Relaxed surfaces of Cs4Cd2SiGeTe8 (Pca21)

Miller indices refer to the conventional cell with roughly a = 14.8 Å, b = 7.3 Å, c = 23.4 Å. A slab's termination, or an adsorbate's site, needn't be the most stable one. Unless it was free, the lattice is the bulk crystal's, which may come from another functional.

A (014) slab (24 Cd, 48 Cs, 12 Ge, 12 Si and 96 Te atoms), relaxed in r2SCAN+rVV10 with the first 92 atoms held:
192
Lattice="14.7872 0 0 0 37.418 0 0 0 31.5424" pbc="T T F"
Te 6.803 8.004 12.843
Te 12.006 15.074 12.756
Te 0.59 26.713 12.843
Te 10.175 33.783 12.756
Te 2.689 10.094 13.028
Te 4.705 28.803 13.028
Te 6.225 12.479 13.331
Te 1.169 31.188 13.331
Cs 11.334 3.618 13.539
Cs 10.847 22.327 13.539
Te 7.062 4.209 13.627
Cs 11.285 8.547 13.573
Te 0.331 22.918 13.627
Cs 10.895 27.256 13.573
Ge 11.364 12.755 13.76
Ge 10.817 31.464 13.76
Cd 10.894 17.399 13.877
Cd 11.287 36.108 13.877
Te 13.619 11.486 14.128
Te 8.562 30.195 14.128
Te 14.197 6.288 14.22
Te 7.984 24.997 14.22
Te 0.976 17.988 14.254
Te 6.418 36.697 14.254
Ge 3.971 11.845 14.49
Cd 3.5 16.644 14.484
Ge 3.423 30.554 14.49
Cd 3.894 35.353 14.484
Cs 3.941 2.227 14.654
Cs 3.453 20.936 14.654
Cs 3.892 6.884 14.908
Cs 3.502 25.593 14.908
Te 8.37 16.884 15.14
Te 13.811 35.593 15.14
Te 14.456 2.185 15.251
Te 2.717 13.958 15.33
Te 7.725 20.894 15.251
Te 4.676 32.667 15.33
Te 9.924 0.513 15.576
Te 12.257 19.222 15.576
Te 10.111 13.118 16.005
Te 12.07 31.827 16.005
Cs 8.249 9.624 16.099
Cs 13.932 28.333 16.099
Si 7.537 0.151 16.333
Cd 7.514 4.82 16.347
Te 10.082 6.017 16.3
Cs 13.805 14.458 16.251
Si 14.643 18.86 16.333
Cd 14.667 23.529 16.347
Te 12.098 24.726 16.3
Cs 8.376 33.167 16.251
Si 0.144 0.016 16.442
Cd 0.12 4.709 16.436
Si 7.25 18.725 16.442
Cd 7.273 23.418 16.436
Cs 0.856 9.116 16.507
Te 4.612 10.363 16.537
Cs 6.538 27.825 16.507
Te 2.781 29.072 16.537
Te 4.863 17.907 16.63
Te 2.53 36.616 16.63
Cs 6.411 13.908 16.692
Cs 0.982 32.617 16.692
Te 12.006 9.384 17.323
Te 10.175 28.093 17.323
Te 6.803 2.314 17.409
Te 0.59 21.023 17.409
Te 2.689 4.404 17.594
Te 4.705 23.113 17.594
Te 6.225 6.789 17.897
Te 1.169 25.498 17.897
Cs 11.285 2.857 18.14
Cs 10.847 16.636 18.105
Cs 10.895 21.566 18.14
Cs 11.334 35.345 18.105
Te 0.331 17.228 18.193
Te 7.062 35.937 18.193
Ge 11.364 7.065 18.326
Ge 10.817 25.774 18.326
Cd 10.894 11.709 18.443
Cd 11.287 30.418 18.443
Te 13.619 5.796 18.694
Te 8.562 24.505 18.694
Te 14.197 0.598 18.786
Te 0.976 12.298 18.82
Te 7.984 19.307 18.786
Te 6.418 31.007 18.82
Cd 3.5 10.954 19.05
Cd 3.894 29.663 19.05
Ge 3.971 6.155 19.056
Ge 3.423 24.864 19.056
Te 9.964 1.849 8.163
Te 12.217 20.558 8.163
Te 5.689 17.465 8.35
Te 1.705 36.174 8.35
Te 1.656 16.934 8.463
Te 5.737 35.643 8.463
Cs 4.262 14.051 8.648
Cs 3.132 32.76 8.648
Ge 11.563 18.165 9.12
Ge 10.618 36.874 9.12
Te 6.514 5.114 9.62
Te 0.879 23.823 9.62
Te 13.991 16.666 9.734
Te 8.19 35.375 9.734
Cd 11.09 3.705 9.815
Cd 11.091 22.414 9.815
Ge 3.744 17.615 9.946
Ge 3.65 36.324 9.946
Cs 3.808 7.886 10.151
Cs 3.586 26.595 10.151
Cd 4.297 3.701 10.441
Cd 3.097 22.41 10.441
Te 13.84 3.788 10.549
Te 14.394 7.774 10.5
Te 8.34 22.497 10.549
Te 7.787 26.483 10.5
Te 10.021 6.077 11.024
Te 12.159 24.786 11.024
Te 4.058 1.093 11.26
Cs 7.82 1.376 11.254
Cs 8.456 15.42 11.265
Te 3.335 19.802 11.26
Cs 14.361 20.085 11.254
Cs 13.725 34.129 11.265
Te 11.477 0.293 11.539
Te 10.704 19.002 11.539
Te 10.192 11.67 11.651
Te 11.989 30.379 11.651
Si 0.07 5.669 11.835
Si 7.646 5.833 11.77
Si 7.324 24.378 11.835
Si 14.535 24.542 11.77
Cs 0.446 0.494 11.874
Te 4.419 15.978 11.899
Cs 6.947 19.203 11.874
Te 2.975 34.687 11.899
Cs 0.872 14.266 12.038
Cs 6.522 32.975 12.038
Te 2.484 5.017 12.156
Te 4.909 23.726 12.156
Cd 14.781 9.646 12.44
Cd 7.836 10.471 12.354
Cd 7.4 28.355 12.44
Cd 14.345 29.18 12.354
Cs 3.389 15.171 19.231
Cs 4.004 33.88 19.231
Te 8.24 11.407 19.384
Te 13.94 30.116 19.384
Cs 3.973 1.178 19.512
Cs 3.42 19.887 19.512
Te 2.731 8.268 19.841
Te 4.663 26.977 19.841
Te 12.27 13.704 19.975
Te 9.911 32.413 19.975
Te 7.163 15.395 20.063
Te 0.23 34.104 20.063
Cs 7.99 4.269 20.395
Cs 14.191 22.978 20.395
Cs 14.021 9.021 20.513
Cd 13.522 16.802 20.515
Cs 8.16 27.73 20.513
Cd 8.659 35.511 20.515
Te 10.327 7.154 20.646
Te 11.854 25.863 20.646
Cd 8.927 17.326 20.776
Cd 13.254 36.035 20.776
Cs 0.85 3.795 20.951
Si 14.566 13.075 20.965
Cs 6.544 22.504 20.951
Si 7.614 31.784 20.965
Si 7.279 13.047 21.097
Si 0.114 31.756 21.097
Te 4.457 4.834 21.232
Te 4.853 12.259 21.212
Te 2.936 23.543 21.232
Te 2.541 30.968 21.212
Cs 6.307 8.676 21.35
Cs 1.087 27.385 21.35
Te 11.382 18.232 21.619
Te 10.799 36.941 21.619
Te 0.621 15.3 21.886
Te 6.772 34.009 21.886
Cs 10.721 10.654 22.2
Cs 11.46 29.363 22.2
Te 14.358 11.668 22.966
Te 7.823 30.377 22.966
Te 8.246 13.075 23.336
Te 13.934 31.784 23.336
Cs 11.819 14.789 23.61
Cs 10.362 33.498 23.61

A (011) slab (16 Cd, 32 Cs, 8 Ge, 8 Si and 64 Te atoms), relaxed in r2SCAN+rVV10 with the first 54 atoms held:
128
Lattice="14.7872 0 0 0 24.5293 0 0 0 31.1298" pbc="T T F"
Cd 3.894 2.707 12.614
Te 6.803 7.974 12.596
Si 7.537 5.579 12.911
Cs 11.285 8.832 12.898
Te 13.811 3.273 13.025
Si 0.144 5.527 13.076
Te 12.098 21.605 13.091
Te 2.53 4.954 13.69
Cs 3.453 17.543 13.841
Cd 14.667 20.639 13.798
Cd 7.273 20.596 13.934
Te 1.169 23.138 13.984
Ge 10.817 23.606 14.186
Te 4.612 11.993 14.343
Cs 8.249 11.136 14.392
Te 7.725 17.841 14.36
Te 14.197 7.319 14.696
Te 4.676 0.952 14.817
Cs 3.892 8.198 14.934
Cs 0.856 10.942 15.014
Te 4.705 20.99 15.065
Cd 10.894 14.175 15.172
Te 0.976 14.874 15.156
Te 8.562 22.759 15.2
Cs 8.376 1.88 15.301
Ge 3.423 23.259 15.3
Te 7.062 5.263 15.365
Te 12.006 11.62 15.541
Cs 11.334 4.723 15.623
Te 12.257 16.635 15.563
Te 12.07 0.631 15.846
Cs 0.982 1.671 15.974
Cd 3.5 13.886 16.097
Te 0.59 19.153 16.078
Si 14.643 16.758 16.394
Cs 10.895 20.011 16.381
Te 8.37 14.452 16.508
Te 10.082 8.256 16.574
Si 7.25 16.707 16.559
Te 4.863 16.134 17.172
Cs 3.941 4.193 17.324
Cd 7.514 7.289 17.281
Cd 0.12 7.247 17.417
Te 6.225 9.788 17.467
Ge 11.364 10.256 17.669
Te 14.456 4.491 17.843
Te 2.781 23.173 17.826
Cs 13.932 22.315 17.875
Te 7.984 18.499 18.179
Te 2.717 12.132 18.3
Cs 3.502 19.377 18.417
Te 2.689 7.641 18.548
Cs 6.538 22.122 18.496
Te 13.619 9.409 18.683
Te 0.71 17.097 8.172
Te 12.041 13.725 8.562
Te 0.057 21.385 8.674
Te 11.998 18.692 8.952
Cd 10.966 16.152 9.107
Cs 11.165 22.238 9.327
Te 8.085 16.436 9.436
Si 14.493 19.067 9.406
Te 10.17 10.227 9.647
Cd 2.805 16.288 9.725
Cs 3.306 5.294 9.905
Te 3.231 1.322 10.343
Te 6.082 12.033 10.27
Si 7.04 18.407 10.326
Te 4.621 18.468 10.352
Ge 11.334 12.33 10.628
Cd 7.666 9.834 10.742
Te 14.375 6.559 10.831
Cs 14.508 0.222 10.875
Cs 3.048 21.9 10.913
Te 8.091 20.475 11.126
Cd 0.14 9.242 11.252
Te 2.875 9.633 11.449
Te 2.731 14.245 11.623
Cs 13.923 15.251 11.614
Te 6.407 3.743 11.675
Cs 6.463 24.336 11.672
Te 13.607 11.609 11.76
Ge 3.995 11.957 11.788
Te 0.439 18.703 11.822
Te 10.226 0.484 12.01
Te 9.941 5.529 12.118
Cd 11.14 3.086 12.271
Te 10.188 14.002 12.305
Cs 10.907 18.079 12.431
Cs 6.468 14.852 12.658
Cs 13.805 13.169 18.392
Cd 11.239 0.764 18.65
Te 6.446 1.514 18.765
Te 9.925 3.24 18.934
Ge 4.001 9.893 18.887
Te 0.497 16.502 18.876
Te 10.176 22.75 18.929
Cs 6.505 13.017 19.396
Cd 3.851 0.61 19.539
Te 6.82 5.739 19.526
Te 10.329 11.673 19.52
Cs 10.258 15.729 19.646
Te 13.849 1.098 19.796
Cs 11.476 6.477 19.8
Si 7.635 3.376 20.036
Cd 14.508 18.903 20.032
Si 0.078 3.401 20.081
Te 11.821 19.239 20.061
Te 2.498 2.827 20.634
Cs 7.984 9.079 20.844
Cs 3.483 15.227 20.949
Cd 7.538 18.217 20.987
Te 1.022 21.099 21.116
Ge 10.788 21.428 21.127
Te 4.426 10.022 21.421
Cs 0.839 8.602 21.675
Ge 3.482 20.957 21.785
Te 4.453 23.291 21.85
Te 7.014 15.753 21.932
Te 14.185 4.823 22.008
Cs 8.171 24.214 21.951
Cs 4.251 5.791 22.111
Te 4.732 18.814 22.099
Te 8.539 20.568 22.099
Cs 11.349 2.305 22.437
Te 7.551 3.343 22.499
Te 11.996 22.891 22.782
Cs 0.829 24.464 22.848
